Relaxed structures from a DFT study of an O vacancy near the interface of amorphous SiO2 on amorphous InGaZnO4

They can include metastable forms and reference structures, such as a clean host or a free molecule. Learned potentials proposed many of the starting structures, and made any amorphous part.

A reaction's end (Ga20HIn20O149Si35Zn20, charge +1), relaxed in r2SCAN:
245
Lattice="11 0 0 0 11 0 0 0 26.3236" pbc="T T T"
Si 9.296 10.047 0.15
O 4.696 10.22 0.137
O 7.601 9.912 0.188
O 6.692 1.837 0.389
O 1.525 7.4 0.52
O 9.71 0.503 0.593
O 4.629 3.687 0.564
Zn 0.427 5.708 0.598
Ga 6.256 0.104 0.711
Zn 8.795 2.123 0.675
O 2.143 2.447 0.733
O 2.003 10.349 0.794
In 5.387 5.739 0.895
O 9.515 5.934 1.005
O 6.596 7.431 1.172
O 9.969 8.96 1.185
In 8.596 7.485 1.897
Ga 0.891 8.652 1.888
Zn 2.981 3.817 1.967
In 1.81 0.93 2.165
O 1.046 4.664 2.216
O 9.008 3.148 2.293
O 6.069 10.776 2.499
O 4.3 5.324 2.655
Zn 4.649 9.291 2.678
O 2.689 8.389 2.812
Ga 10.675 3.551 2.898
O 10.945 7.408 3.084
O 6.051 2.81 3.203
O 0.705 10.161 3.187
O 3.49 10.865 3.214
O 0.429 1.942 3.351
O 3.123 2.487 3.455
Zn 7.886 2.411 3.657
Zn 3.636 6.902 3.669
O 8.145 8.498 3.671
Ga 5.582 4.492 3.762
Zn 7.454 10.263 3.784
In 4.94 1.213 3.863
O 7.054 5.585 3.917
Zn 0.789 5.851 3.921
Ga 2.278 9.779 4.114
O 5.12 8.08 4.207
O 8.542 0.721 4.405
O 10.392 4.457 4.546
In 10.681 0.544 4.712
In 9.956 8.169 4.761
O 2.437 6.079 4.938
Zn 6.845 7.367 4.887
O 5.891 10.603 5.108
Ga 2.599 2.17 5.211
O 1.811 0.494 5.39
O 4.833 4.533 5.444
In 8.422 4.878 5.383
O 7.418 3.03 5.658
O 2.729 8.947 5.679
O 8.621 6.895 5.843
O 10.498 9.803 5.845
O 4.336 1.819 5.881
H 6.211 10.975 5.94
Zn 4.804 9.013 6.011
O 0.178 6.966 6.052
O 1.93 3.536 6.301
Ga 3.243 4.955 6.302
O 10.27 1.808 6.406
Zn 10.927 3.647 6.382
Ga 1.894 7.447 6.429
In 8.213 1.128 6.63
Ga 5.749 3.471 6.717
O 6.306 8.036 6.926
O 9.478 4.735 7.304
In 2.096 10.495 7.26
O 3.003 6.373 7.442
Ga 9.928 6.617 7.441
O 6.197 1.771 7.642
O 6.674 4.908 7.622
O 4.265 10.17 7.59
Ga 4.515 1.007 7.699
Ga 7.604 9.241 7.662
Zn 10.536 9.429 7.769
O 4.075 3.883 7.875
O 1.481 8.606 8.022
O 2.752 1.313 8.169
O 9.151 8.201 8.186
Ga 2.424 3.082 8.439
Zn 5.887 6.756 8.399
Zn 10.493 1.647 8.479
O 0.417 10.965 8.529
O 8.577 2.192 8.55
Ga 8.015 4.026 8.602
O 0.591 3.312 8.76
O 0.307 6.249 8.753
In 2.278 7.04 9.361
O 4.366 7.715 9.447
O 6.92 9.413 9.418
Ga 6.769 1.516 9.509
O 4.993 0.786 9.728
Ga 10.788 4.753 9.651
Zn 4.848 4.178 9.78
In 4.8 9.673 9.777
O 6.635 3.364 9.912
O 8.952 4.949 9.925
O 3.144 3.103 10.23
Zn 0.978 9.833 10.173
O 6.326 6.254 10.368
O 3.504 5.628 10.527
O 2.87 10.203 10.783
O 7.658 0.781 10.934
In 8.37 9.698 10.885
O 10.293 10.474 10.867
In 3.173 1.218 11.027
O 1.399 8.084 11.049
Ga 7.952 5.931 11.191
O 0.559 5.066 11.307
Ga 4.782 6.802 11.279
O 9.787 2.628 11.424
Zn 2.387 4.352 11.504
O 8.983 7.395 11.617
In 7.757 2.766 11.841
Ga 10.57 1.015 11.882
O 1.287 1.681 11.977
O 4.795 8.577 12.006
O 5.71 2.572 12.343
In 0.152 6.989 12.332
Zn 10.615 3.931 12.623
O 7.578 4.757 12.56
In 2.729 8.998 12.756
O 7.579 9.532 12.795
O 4.567 5.8 13.04
O 3.615 1.176 13.092
O 9.925 0.133 13.427
O 2.454 4.244 13.433
O 2.193 6.942 13.372
Si 5.128 1.606 13.548
Zn 8.517 7.956 13.536
Ga 5.774 9.262 13.525
O 10.235 5.585 13.635
O 5.942 0.196 13.661
Zn 7.913 0.279 13.675
O 10.405 8.465 13.665
O 1.367 10.226 13.732
In 5.947 4.306 13.893
Si 3.121 5.695 13.878
In 1.914 2.119 14.01
O 8.22 2.177 13.985
O 10.859 2.748 14.137
Si 10.837 9.953 14.142
O 6.657 7.814 14.375
O 4.092 9.262 14.499
O 5.124 2.61 14.785
Si 9.462 2.609 14.97
Si 9.758 5.522 15.186
O 8.657 6.72 15.407
O 9.083 4.093 15.514
O 6.359 5.372 15.531
O 3.434 5.687 15.463
Si 7.004 6.804 15.617
O 10.372 10.076 15.701
O 2.104 2.102 15.985
O 0.035 5.734 16.134
Si 4.051 9.742 16.075
O 9.701 1.593 16.199
O 5.39 10.619 16.276
O 2.742 10.591 16.462
O 7.898 10.788 16.493
Si 9.5 0.05 16.653
Si 3.596 5.151 16.997
O 6.628 7.492 17.024
Si 2.471 1.063 17.135
O 4.409 3.78 17.052
O 4.179 8.505 17.092
Si 6.511 0.21 17.26
O 6.321 1.813 17.388
O 2.095 4.976 17.603
Si 0.579 5.535 17.634
Si 4.976 2.565 17.927
O 4.451 6.152 17.947
Si 5.236 7.551 17.863
O 3.797 1.458 17.999
O 1.272 0.98 18.214
O 9.941 10.791 18.174
O 0.569 7.013 18.301
O 10.596 4.56 18.486
O 6.434 10.569 18.749
Si 10.93 0.736 19.05
O 10.064 2.084 19.291
O 5.709 8.104 19.318
O 5.374 3.128 19.402
O 2.602 8.1 19.644
Si 1.147 7.39 19.748
Si 10.342 3.593 19.76
Si 5.847 9.62 19.915
O 3.126 4.043 20.39
O 4.327 9.973 20.372
O 0.298 0.049 20.456
O 0.154 8.413 20.512
O 1.316 6.034 20.605
O 0.661 3.51 20.679
Si 4.703 3.869 20.651
O 9.127 4.136 20.714
O 5.27 5.374 20.885
Si 3.324 8.826 20.908
Si 1.78 4.572 21.081
Si 0.6 9.742 21.34
O 6.716 9.742 21.267
O 2.164 9.577 21.748
O 4.052 7.662 21.793
O 4.935 3.007 22.002
Si 5.014 6.4 22.105
Si 8.817 3.947 22.29
O 7.514 3.033 22.519
O 6.482 6.947 22.474
O 1.945 4.657 22.68
O 10.795 9.851 22.717
O 6.045 0.816 22.836
Si 6.719 10.345 22.79
O 8.907 8.028 22.907
Si 6.082 2.413 22.965
O 10.128 3.361 23.031
O 8.547 5.383 23.076
O 8.292 10.588 23.139
Si 7.861 6.865 23.264
O 4.379 5.535 23.358
Si 9.424 9.487 23.439
Si 2.928 4.996 23.895
O 6.033 9.375 23.871
O 5.749 2.848 24.498
Si 10.552 3.352 24.599
O 2.339 6.266 24.731
O 0.728 2.268 24.829
O 2.961 3.627 24.788
O 7.577 6.898 24.875
O 9.721 9.473 25.022
O 2.809 9.011 25.086
O 2.981 0.849 25.156
O 10.892 4.845 25.19
Si 2.238 2.303 25.432
O 9.129 3.079 25.373
In 8.697 5.196 25.613
In 6.157 8.401 25.637
Si 2.724 7.497 25.708
Si 3.106 10.395 25.917
Si 5.927 3.155 26.069
O 4.283 7.216 26.185
O 6.864 4.491 26.301

A reaction's end (Ga20HIn20O149Si35Zn20, charge +1), relaxed in r2SCAN:
245
Lattice="11 0 0 0 11 0 0 0 26.3236" pbc="T T T"
O 6.883 4.523 0.001
Si 9.325 10.064 0.124
O 4.742 10.265 0.106
O 7.631 9.941 0.195
O 6.728 1.866 0.411
O 9.771 0.528 0.494
O 1.546 7.447 0.521
Zn 8.85 2.131 0.576
O 4.649 3.719 0.577
Zn 0.437 5.76 0.594
Ga 6.289 0.131 0.744
O 2.156 2.482 0.74
O 2.086 10.398 0.835
In 5.394 5.774 0.91
O 9.527 6.012 0.983
O 6.589 7.478 1.167
O 10.002 9.011 1.192
In 8.588 7.559 1.858
Ga 0.926 8.691 1.893
Zn 3.011 3.847 1.972
In 1.906 0.979 2.21
O 9.072 3.211 2.165
O 1.069 4.695 2.198
O 6.083 10.764 2.518
O 4.311 5.376 2.678
Zn 4.655 9.338 2.683
O 2.761 8.422 2.817
Ga 10.713 3.559 2.866
O 0.005 7.438 3.083
O 6.016 2.802 3.17
O 0.744 10.185 3.185
O 3.537 10.902 3.336
O 0.463 1.966 3.362
Zn 7.871 2.426 3.399
O 3.149 2.508 3.452
Zn 3.702 6.962 3.745
O 8.153 8.501 3.663
Ga 5.559 4.472 3.778
O 7.017 5.594 3.896
Zn 0.826 5.861 3.887
Zn 7.447 10.261 3.866
In 5.058 1.17 4.028
Ga 2.294 9.785 4.134
O 8.575 0.817 4.234
O 5.16 8.209 4.292
O 10.39 4.468 4.51
In 10.656 0.541 4.686
In 9.96 8.135 4.745
O 2.44 6.108 4.94
Zn 6.85 7.359 4.873
Ga 2.556 2.17 5.173
In 8.42 4.875 5.317
O 6.25 10.884 5.328
O 1.743 0.518 5.426
O 4.773 4.545 5.445
O 7.275 3.128 5.596
O 2.673 8.981 5.706
O 8.618 6.881 5.839
O 10.316 9.816 5.823
O 4.257 1.835 5.921
Zn 5.087 9.294 5.995
O 0.191 6.984 6.072
In 7.932 1.239 6.345
O 10.094 1.79 6.338
O 1.872 3.521 6.287
Zn 10.875 3.583 6.343
Ga 3.177 4.94 6.304
Ga 1.923 7.455 6.437
Ga 5.661 3.504 6.742
O 6.289 7.948 6.968
O 9.428 4.68 7.262
H 8.018 10.367 7.266
In 2.1 10.472 7.269
O 3.027 6.369 7.446
Ga 9.976 6.518 7.438
O 6.158 1.799 7.633
O 4.283 10.139 7.586
Ga 4.52 0.971 7.679
O 6.593 4.896 7.679
Zn 10.538 9.365 7.705
O 4.009 3.871 7.888
Ga 7.606 8.872 7.857
O 1.471 8.581 8.065
O 2.764 1.254 8.233
O 9.234 8.067 8.252
Zn 10.374 1.565 8.36
Ga 2.381 3.022 8.448
Zn 5.71 6.63 8.386
O 8.483 2.123 8.458
O 0.366 10.927 8.473
Ga 7.973 3.985 8.59
O 0.537 3.203 8.749
O 0.35 6.107 8.722
In 2.257 6.979 9.372
Ga 6.788 1.487 9.479
O 4.34 7.673 9.468
O 6.93 9.261 9.535
O 5.024 0.725 9.721
Ga 10.773 4.648 9.662
Zn 4.835 4.128 9.811
In 4.801 9.625 9.795
O 6.629 3.319 9.928
O 8.936 4.912 9.896
Zn 0.962 9.777 10.122
O 3.125 3.067 10.237
O 6.285 6.173 10.397
O 3.482 5.589 10.55
O 2.854 10.156 10.767
O 7.664 0.735 10.909
O 10.303 10.434 10.863
In 3.155 1.17 10.999
O 1.375 8.04 11.045
In 8.378 9.68 10.976
Ga 7.928 5.872 11.189
O 0.536 5.015 11.309
Ga 4.767 6.757 11.308
O 9.767 2.594 11.419
Zn 2.367 4.307 11.52
O 8.953 7.342 11.638
Ga 10.566 0.982 11.868
In 7.739 2.695 11.857
O 1.278 1.654 11.97
O 4.785 8.546 12.014
O 5.696 2.537 12.346
In 0.135 6.951 12.329
Zn 10.58 3.898 12.628
O 7.588 4.695 12.569
In 2.711 8.967 12.749
O 7.588 9.503 12.88
O 3.598 1.132 13.071
O 4.56 5.761 13.057
O 9.91 0.103 13.418
O 2.443 4.212 13.448
O 2.186 6.909 13.368
Si 5.105 1.566 13.542
Ga 5.761 9.223 13.539
O 10.231 5.556 13.642
Zn 8.506 7.89 13.56
O 5.927 0.163 13.66
O 10.397 8.435 13.662
O 1.357 10.2 13.73
Zn 7.899 0.235 13.811
In 5.942 4.261 13.896
Si 3.111 5.664 13.888
In 1.905 2.08 14.002
O 8.209 2.145 14.019
O 10.85 2.719 14.134
Si 10.825 9.925 14.133
O 6.611 7.745 14.375
O 4.075 9.233 14.503
O 5.09 2.57 14.78
Si 9.464 2.589 14.981
Si 9.757 5.501 15.192
O 8.64 6.691 15.397
O 9.093 4.071 15.533
O 6.362 5.309 15.546
O 3.425 5.671 15.473
Si 6.982 6.753 15.619
O 10.364 10.053 15.696
O 2.091 2.066 15.979
O 0.031 5.739 16.135
Si 4.043 9.716 16.076
O 9.721 1.578 16.21
O 5.382 10.599 16.267
O 7.891 10.797 16.438
O 2.735 10.561 16.471
Si 9.5 0.035 16.646
Si 3.586 5.135 17.006
O 6.626 7.447 17.028
Si 2.459 1.035 17.135
O 4.393 3.76 17.059
O 4.188 8.484 17.097
Si 6.506 0.199 17.239
O 6.306 1.798 17.383
O 2.085 4.963 17.61
Si 0.574 5.535 17.634
Si 4.96 2.546 17.933
Si 5.238 7.528 17.871
O 3.782 1.436 18.001
O 4.443 6.133 17.958
O 1.254 0.946 18.21
O 9.909 10.78 18.176
O 0.572 7.013 18.299
O 10.582 4.563 18.478
O 6.465 10.543 18.72
Si 10.908 0.726 19.047
O 10.06 2.085 19.281
O 5.721 8.094 19.319
O 5.364 3.106 19.407
O 2.607 8.117 19.622
Si 1.161 7.391 19.741
Si 10.335 3.595 19.752
Si 5.866 9.617 19.899
O 4.344 9.982 20.342
O 3.124 4.007 20.416
O 0.265 0.044 20.458
O 0.168 8.406 20.515
O 1.354 6.037 20.592
O 0.655 3.522 20.669
Si 4.706 3.861 20.659
O 9.117 4.141 20.701
O 5.252 5.378 20.864
Si 3.333 8.845 20.882
Si 1.782 4.57 21.087
Si 0.605 9.741 21.336
O 6.731 9.765 21.251
O 2.177 9.605 21.72
O 4.055 7.68 21.771
O 4.968 3.023 22.019
Si 5.01 6.412 22.082
Si 8.83 3.965 22.283
O 6.481 6.951 22.442
O 7.547 3.03 22.534
O 1.933 4.671 22.688
O 10.816 9.835 22.724
O 6.067 0.829 22.849
Si 6.741 10.359 22.778
O 8.903 8.031 22.877
Si 6.11 2.426 22.985
O 10.169 3.414 23.001
O 8.543 5.398 23.064
O 8.316 10.594 23.128
Si 7.852 6.877 23.247
O 4.372 5.559 23.339
Si 9.434 9.476 23.427
O 6.056 9.374 23.844
Si 2.924 5.034 23.893
O 5.78 2.865 24.518
Si 10.577 3.408 24.572
O 2.342 6.319 24.715
O 0.743 2.32 24.826
O 2.973 3.676 24.802
O 7.567 6.918 24.858
O 9.716 9.428 25.012
O 2.826 9.061 25.093
O 2.995 0.894 25.157
O 10.905 4.893 25.188
O 9.133 3.132 25.308
Si 2.25 2.346 25.44
In 8.705 5.235 25.611
In 6.158 8.439 25.629
Si 2.74 7.54 25.702
Si 3.144 10.444 25.92
Si 5.952 3.184 26.09
O 4.295 7.242 26.172

A reaction's end (Ga20HIn20O149Si35Zn20, charge +1), relaxed in r2SCAN:
245
Lattice="11 0 0 0 11 0 0 0 26.3236" pbc="T T T"
O 6.855 4.549 0.032
O 4.708 10.308 0.023
Si 9.287 10.1 0.11
O 7.596 9.986 0.185
O 6.672 1.902 0.44
O 9.743 0.568 0.457
Zn 0.443 5.826 0.467
O 1.53 7.511 0.527
Zn 8.795 2.152 0.585
O 4.6 3.785 0.559
Ga 6.224 0.157 0.711
O 2.139 2.504 0.674
O 2.066 10.414 0.792
In 5.379 5.814 0.927
O 9.551 6.043 0.988
O 6.626 7.473 1.149
O 9.962 9.056 1.186
Zn 2.982 3.875 1.916
In 8.606 7.575 1.897
Ga 0.883 8.784 1.878
In 1.865 1.026 2.138
O 8.973 3.307 2.124
O 1.049 4.769 2.085
O 5.972 10.783 2.473
O 4.263 5.439 2.678
Ga 10.626 3.701 2.757
Zn 4.553 9.405 2.754
O 2.64 8.498 2.888
O 10.931 7.553 3.11
O 0.664 10.308 3.111
O 0.41 2.109 3.194
O 5.92 2.907 3.15
O 3.448 10.965 3.334
Zn 7.775 2.548 3.402
O 3.092 2.555 3.4
Zn 0.804 5.939 3.698
Zn 3.646 7.017 3.695
O 8.083 8.522 3.682
Ga 5.492 4.556 3.812
Zn 7.372 10.295 3.782
In 4.982 1.25 3.984
O 6.954 5.664 3.97
O 8.439 0.886 4.08
Ga 2.159 9.932 4.17
O 5.058 8.246 4.328
O 10.338 4.643 4.399
In 10.521 0.758 4.475
In 9.877 8.194 4.792
O 2.359 6.107 4.875
Zn 6.795 7.424 4.954
Ga 2.464 2.208 5.114
O 6.141 10.929 5.235
O 1.6 0.574 5.346
In 8.379 4.901 5.355
O 4.724 4.59 5.491
O 7.243 3.134 5.582
O 9.946 10.075 5.597
O 2.429 9.065 5.757
O 4.132 1.84 5.884
O 8.613 6.904 5.884
Zn 5.085 9.377 6.003
O 9.966 2.029 6.101
O 1.798 3.587 6.175
Zn 10.857 3.744 6.196
O 0.128 7.337 6.25
Ga 1.913 7.386 6.202
In 7.843 1.082 6.325
Ga 3.129 4.916 6.369
H 10.303 10.34 6.512
Ga 5.698 3.563 6.731
O 6.357 8.103 6.939
O 9.466 4.782 7.28
In 1.932 10.515 7.277
O 2.886 6.438 7.404
Ga 9.889 6.666 7.493
O 4.184 10.183 7.548
Ga 4.414 1.022 7.626
O 6.046 1.876 7.599
O 6.6 4.949 7.695
Ga 7.63 9.338 7.692
O 10.933 10.962 7.768
O 3.896 3.905 7.909
Zn 10.306 1.731 8.088
O 2.652 1.246 8.25
O 9.111 8.199 8.305
O 8.435 2.198 8.399
Zn 5.965 6.853 8.448
Ga 2.357 3.005 8.589
Ga 7.977 4.025 8.585
O 1.503 8.938 8.66
Zn 10.546 9.345 8.682
O 0.528 3.248 8.758
O 0.296 6.273 8.808
Ga 6.79 1.499 9.392
In 2.298 7.035 9.372
O 4.387 7.682 9.476
O 6.881 9.274 9.459
Ga 10.792 4.724 9.639
O 5.019 0.762 9.678
In 4.785 9.662 9.69
Zn 4.852 4.168 9.768
O 6.621 3.322 9.929
O 8.957 4.888 9.918
O 3.183 3.046 10.307
O 6.358 6.209 10.405
O 3.519 5.593 10.543
Zn 1.289 9.712 10.528
O 10.428 10.361 10.605
O 7.715 0.706 10.803
In 8.357 9.637 10.873
O 3.095 10.164 11.011
In 3.386 1.196 11.163
Ga 7.981 5.856 11.211
O 0.577 4.966 11.312
Ga 4.814 6.739 11.308
O 1.58 7.931 11.262
O 9.799 2.523 11.395
Zn 2.428 4.324 11.555
O 9.038 7.301 11.643
Ga 10.644 0.928 11.734
In 7.75 2.644 11.8
O 1.365 1.529 11.961
O 4.853 8.414 12.151
O 5.717 2.398 12.342
In 0.234 6.854 12.415
Zn 10.602 3.823 12.598
O 7.622 4.633 12.553
O 7.64 9.461 12.795
In 2.843 8.826 12.943
O 4.597 5.655 13.077
O 9.997 10.979 13.235
O 3.669 1.116 13.256
O 2.486 4.12 13.48
O 2.226 6.801 13.536
Zn 8.582 7.877 13.536
Si 5.211 1.514 13.639
O 10.242 5.472 13.644
Ga 5.846 9.168 13.588
O 6.009 0.09 13.726
Zn 7.99 0.18 13.689
O 10.467 8.361 13.687
O 1.431 10.125 13.766
In 6.039 4.251 13.931
In 1.909 2.005 14.036
O 8.282 2.062 13.967
Si 3.176 5.549 13.955
O 10.888 2.66 14.125
Si 10.883 9.871 14.094
O 6.791 7.786 14.463
O 4.177 9.163 14.614
O 5.332 2.544 14.848
Si 9.495 2.534 14.962
Si 9.815 5.424 15.209
O 9.101 4.007 15.512
O 3.526 5.559 15.525
O 8.757 6.639 15.492
O 6.432 5.335 15.564
O 10.346 10.059 15.621
Si 7.109 6.747 15.693
O 2.164 2.005 16.011
O 0.134 5.593 16.107
O 9.748 1.546 16.206
Si 4.111 9.683 16.172
O 5.406 10.626 16.329
O 2.774 10.493 16.547
O 7.924 10.757 16.494
Si 9.526 0.005 16.641
O 4.46 3.699 17.127
Si 3.665 5.078 17.071
O 6.728 7.417 17.107
Si 2.515 0.987 17.183
O 4.293 8.463 17.197
Si 6.557 0.172 17.3
O 6.378 1.767 17.493
Si 0.633 5.482 17.633
O 2.157 4.945 17.671
Si 5.335 7.477 17.942
Si 5.013 2.491 18.015
O 4.535 6.084 18.002
O 3.838 1.379 18.052
O 9.994 10.736 18.149
O 0.574 6.986 18.245
O 1.311 0.936 18.258
O 10.626 4.525 18.473
O 6.508 10.476 18.758
Si 10.941 0.706 19.049
O 10.077 2.058 19.26
O 5.792 8.028 19.403
O 5.369 3.056 19.496
O 2.591 8.094 19.591
Si 10.341 3.566 19.746
Si 1.137 7.383 19.696
Si 5.89 9.572 19.94
O 4.352 9.931 20.326
O 3.109 4.028 20.427
O 0.253 0.04 20.476
O 1.3 6.026 20.549
O 0.149 8.406 20.466
O 0.642 3.507 20.695
Si 4.68 3.841 20.71
O 9.094 4.108 20.656
O 5.265 5.343 20.91
Si 3.317 8.814 20.856
Si 1.755 4.583 21.084
Si 0.592 9.72 21.324
O 6.732 9.774 21.291
O 2.166 9.58 21.693
O 4.013 7.643 21.753
O 4.88 3.007 22.081
Si 4.997 6.409 22.094
Si 8.778 3.974 22.238
O 6.449 6.991 22.448
O 7.476 3.064 22.495
O 1.908 4.748 22.68
O 10.818 9.799 22.721
Si 6.747 10.379 22.808
O 6.058 0.84 22.886
O 8.877 8.051 22.867
Si 6.07 2.439 23.006
O 10.099 3.403 22.975
O 8.514 5.419 22.983
O 8.326 10.625 23.133
Si 7.835 6.885 23.225
O 4.36 5.582 23.368
Si 9.424 9.483 23.424
Si 2.908 5.051 23.895
O 6.071 9.384 23.864
O 5.769 2.892 24.538
Si 10.515 3.429 24.54
O 2.953 3.664 24.747
O 0.692 2.351 24.787
O 2.334 6.301 24.781
O 7.561 6.907 24.839
O 2.799 9.066 25.049
O 9.69 9.436 25.012
O 2.928 0.895 25.084
O 10.846 4.929 25.121
O 9.09 3.162 25.311
Si 2.206 2.352 25.379
In 8.673 5.256 25.645
In 6.17 8.45 25.64
Si 2.731 7.572 25.713
Si 3.112 10.459 25.862
Si 5.915 3.222 26.108
O 4.282 7.297 26.204

A reaction's end (Ga20HIn20O149Si35Zn20, charge +1), relaxed in HSE06:
245
Lattice="11 0 0 0 11 0 0 0 26.3236" pbc="T T T"
O 6.879 4.533 0
Si 9.318 10.056 0.097
O 4.749 10.293 0.062
O 7.626 9.941 0.193
O 9.769 0.522 0.425
O 6.723 1.873 0.416
Zn 8.863 2.128 0.522
O 1.553 7.467 0.528
O 4.655 3.73 0.567
Zn 0.423 5.783 0.588
Ga 6.28 0.133 0.73
O 2.159 2.481 0.729
O 2.121 10.421 0.838
In 5.385 5.776 0.902
O 9.514 6.037 0.978
O 6.604 7.459 1.123
O 9.996 9.024 1.18
In 8.58 7.59 1.828
Ga 0.931 8.696 1.906
Zn 3.008 3.843 1.968
O 9.089 3.192 2.127
In 1.913 0.985 2.207
O 1.054 4.696 2.189
O 6.067 10.765 2.505
O 4.323 5.38 2.677
Zn 4.638 9.355 2.714
O 2.76 8.434 2.832
Ga 10.711 3.551 2.854
O 0.01 7.454 3.09
O 6.006 2.796 3.202
O 0.749 10.197 3.167
O 0.452 1.954 3.345
Zn 7.864 2.421 3.334
O 3.129 2.502 3.444
O 3.53 10.912 3.366
O 8.151 8.508 3.636
Ga 5.545 4.467 3.794
Zn 3.691 6.965 3.755
Zn 7.448 10.277 3.85
O 7.004 5.576 3.907
Zn 0.816 5.859 3.875
In 5.053 1.167 4.04
Ga 2.275 9.797 4.144
O 8.565 0.841 4.221
O 5.155 8.212 4.307
O 10.369 4.461 4.493
In 10.64 0.549 4.676
In 9.942 8.128 4.734
Zn 6.851 7.357 4.843
O 2.424 6.112 4.945
Ga 2.54 2.159 5.165
In 8.42 4.88 5.309
O 6.261 10.899 5.326
O 1.712 0.516 5.427
O 4.749 4.537 5.455
O 7.261 3.163 5.628
O 2.632 8.986 5.712
O 8.605 6.88 5.81
O 10.284 9.819 5.782
O 4.231 1.812 5.904
Zn 5.112 9.302 6.01
O 0.171 7.005 6.079
In 7.915 1.272 6.326
O 10.07 1.793 6.325
O 1.854 3.518 6.257
Zn 10.861 3.584 6.332
Ga 3.148 4.932 6.307
Ga 1.905 7.457 6.443
Ga 5.656 3.533 6.76
O 6.3 7.97 6.994
O 9.417 4.699 7.255
H 8.024 10.394 7.277
In 2.086 10.473 7.269
Ga 9.972 6.524 7.443
O 2.983 6.356 7.452
O 6.127 1.817 7.627
O 4.268 10.148 7.579
Ga 4.499 0.979 7.659
O 6.57 4.905 7.716
Zn 10.529 9.373 7.662
O 3.976 3.86 7.888
Ga 7.61 8.898 7.872
O 1.468 8.589 8.075
O 2.747 1.25 8.208
O 9.23 8.075 8.229
Zn 10.357 1.566 8.347
O 8.457 2.134 8.436
Zn 5.736 6.659 8.416
Ga 2.367 3.005 8.468
O 0.346 10.921 8.464
Ga 7.961 3.987 8.591
O 0.529 3.21 8.743
O 0.34 6.116 8.732
In 2.255 6.985 9.374
Ga 6.755 1.508 9.467
O 4.332 7.685 9.48
O 6.928 9.286 9.546
O 5.005 0.723 9.715
Ga 10.773 4.655 9.661
Zn 4.812 4.111 9.803
In 4.784 9.635 9.776
O 6.614 3.326 9.932
O 8.937 4.889 9.898
Zn 0.951 9.767 10.129
O 3.106 3.043 10.25
O 6.306 6.216 10.415
O 3.498 5.588 10.543
O 2.854 10.159 10.779
O 7.651 0.764 10.879
O 10.297 10.444 10.881
In 3.161 1.161 11.043
In 8.357 9.752 10.977
O 1.377 8.024 11.055
Ga 7.939 5.859 11.194
O 0.535 5.005 11.31
Ga 4.773 6.759 11.312
O 9.772 2.565 11.456
Zn 2.371 4.32 11.52
O 8.98 7.298 11.661
Ga 10.585 0.969 11.918
In 7.749 2.679 11.862
O 1.294 1.632 12.017
O 4.772 8.533 12.036
In 0.129 6.941 12.336
O 5.718 2.522 12.353
Zn 10.585 3.886 12.639
O 7.588 4.672 12.56
In 2.715 8.94 12.762
O 7.586 9.509 12.865
O 3.618 1.158 13.098
O 4.569 5.748 13.058
O 9.924 0.073 13.45
O 2.462 4.209 13.45
O 2.201 6.894 13.369
Zn 8.511 7.893 13.545
Ga 5.765 9.22 13.543
Si 5.131 1.569 13.556
O 5.938 0.161 13.68
O 10.254 5.538 13.658
O 10.401 8.412 13.682
O 1.365 10.148 13.745
Zn 7.909 0.217 13.872
In 5.961 4.266 13.894
Si 3.126 5.657 13.893
In 1.931 2.11 14.027
O 8.24 2.129 14.027
O 10.871 2.708 14.149
Si 10.837 9.894 14.158
O 6.647 7.77 14.399
O 4.093 9.235 14.515
O 5.134 2.583 14.782
Si 9.486 2.576 14.992
Si 9.774 5.488 15.203
O 8.66 6.673 15.405
O 9.117 4.056 15.544
O 6.373 5.324 15.529
O 3.436 5.661 15.476
Si 7.011 6.754 15.627
O 10.37 10.03 15.718
O 2.104 2.033 15.994
O 0.044 5.733 16.146
Si 4.066 9.709 16.087
O 9.743 1.561 16.216
O 5.397 10.6 16.284
O 7.903 10.807 16.448
O 2.758 10.54 16.496
Si 9.515 0.025 16.66
Si 3.6 5.136 17.01
O 6.66 7.43 17.043
O 4.393 3.754 17.07
O 4.225 8.471 17.092
Si 2.473 1.012 17.153
Si 6.518 0.203 17.254
O 6.309 1.797 17.404
O 2.1 4.98 17.616
Si 0.586 5.537 17.643
Si 4.961 2.543 17.946
Si 5.268 7.518 17.872
O 3.79 1.431 18.015
O 4.467 6.129 17.954
O 1.273 0.913 18.226
O 9.918 10.773 18.189
O 0.569 7.013 18.307
O 10.601 4.558 18.48
O 6.484 10.542 18.728
Si 10.923 0.712 19.057
O 10.09 2.079 19.276
O 5.741 8.093 19.317
O 5.355 3.106 19.418
O 2.604 8.126 19.617
Si 10.345 3.59 19.747
Si 1.167 7.392 19.743
Si 5.877 9.613 19.898
O 4.354 9.975 20.333
O 0.264 0.035 20.471
O 3.121 3.987 20.455
O 0.178 8.399 20.526
O 1.375 6.036 20.583
O 0.652 3.532 20.68
Si 4.704 3.851 20.674
O 9.112 4.119 20.679
O 5.243 5.369 20.869
Si 3.338 8.847 20.873
Si 1.779 4.573 21.1
O 6.736 9.771 21.249
Si 0.615 9.734 21.344
O 2.188 9.61 21.715
O 4.053 7.679 21.756
O 4.985 3.013 22.025
Si 5 6.411 22.076
Si 8.829 3.962 22.261
O 6.468 6.95 22.438
O 7.559 3.018 22.529
O 1.913 4.7 22.699
O 10.832 9.813 22.734
O 8.897 8.026 22.843
Si 6.759 10.358 22.774
O 6.086 0.824 22.864
Si 6.127 2.42 22.988
O 10.172 3.431 22.985
O 8.535 5.399 23.013
O 8.336 10.588 23.105
Si 7.852 6.869 23.215
O 4.355 5.569 23.332
Si 9.436 9.457 23.409
O 6.087 9.371 23.84
Si 2.913 5.049 23.897
O 5.799 2.866 24.518
Si 10.57 3.444 24.554
O 2.346 6.328 24.733
O 0.731 2.357 24.827
O 2.965 3.687 24.797
O 7.578 6.907 24.826
O 9.687 9.387 24.997
O 2.971 0.905 25.133
O 2.822 9.073 25.095
O 10.883 4.925 25.174
O 9.127 3.17 25.284
Si 2.24 2.357 25.431
In 8.696 5.252 25.617
In 6.171 8.431 25.609
Si 2.743 7.558 25.708
Si 3.149 10.464 25.905
Si 5.958 3.191 26.088
O 4.298 7.256 26.173
